Relaxed point defects in Ba2PdH4 (I4/mmm)

Each is one defect in a periodic cell, named by the atoms that it adds and removes. Nearby atoms may have rearranged, and its site needn't be the most stable one. Unless it was free, the lattice is the bulk crystal's, which may come from another functional.

One Ba vacancy (Ba17H36Pd9), relaxed in r2SCAN+rVV10:
62
Lattice="-6.0885 -6.0885 -7.3862 -6.0885 6.0885 -7.3862 6.0885 6.0885 -7.3862" pbc="T T T"
H -6.208 4.096 -18.585
H -4.071 6.229 -18.592
Ba -2.004 2.022 -16.977
Ba -6.116 2.235 -16.837
Ba -2.23 6.137 -16.839
H -3.878 3.889 -16.29
Pd -4.02 0.028 -14.774
Pd -0.037 0.06 -14.782
Pd -0.011 4.033 -14.776
Pd -3.939 3.954 -14.63
H -8.063 0.017 -13.15
H -3.987 0.008 -13.1
H -0.088 0.123 -13.114
H 0.012 4 -13.102
H -0.003 8.097 -13.142
H -8.1 4.055 -12.972
H -4.05 4.07 -12.966
H -4.028 8.13 -12.969
Ba -2.083 2.098 -12.929
Ba -10.066 2.035 -12.83
Ba -2.019 10.105 -12.813
Ba -6.059 2.004 -12.628
Ba -1.982 6.082 -12.632
H -8.154 -1.966 -11.069
H -3.938 -1.877 -11.06
H -3.879 1.891 -11.091
H -8.141 2.04 -11.118
H -1.866 3.897 -11.094
H 1.89 3.949 -11.067
H -6.05 4.092 -11.146
H -4.07 6.069 -11.149
H -2.017 8.163 -11.116
H 1.983 8.173 -11.071
H -6.085 0.026 -10.956
H -0.005 6.1 -10.957
H -0.994 -0.223 -10.718
H -1.441 0.383 -10.586
Ba -4.073 -4.066 -9.579
Ba 4.081 4.09 -9.577
Ba -4.037 4.056 -9.549
Ba -4.055 0.011 -9.292
Ba 0.005 4.072 -9.289
H -6.12 -2.011 -9.058
H -6.105 2.065 -9.096
H -6.059 6.073 -9.056
H -2.044 6.122 -9.103
H 2.026 6.136 -9.056
H -2.244 -2.127 -8.911
H -2.128 2.149 -8.938
H 2.134 2.263 -8.909
Pd -6.098 2.036 -7.425
Pd -2.008 6.112 -7.433
Pd -2.151 -2.103 -7.251
Pd -2.135 2.154 -7.269
Pd 2.12 2.177 -7.247
H -2.09 2.11 -5.601
Ba 0.002 0.019 -5.524
Ba -4.114 4.138 -5.273
Ba -4.099 0.014 -5.223
Ba 0.004 4.117 -5.219
H -1.995 0.003 -3.783
H 0.015 2.01 -3.783
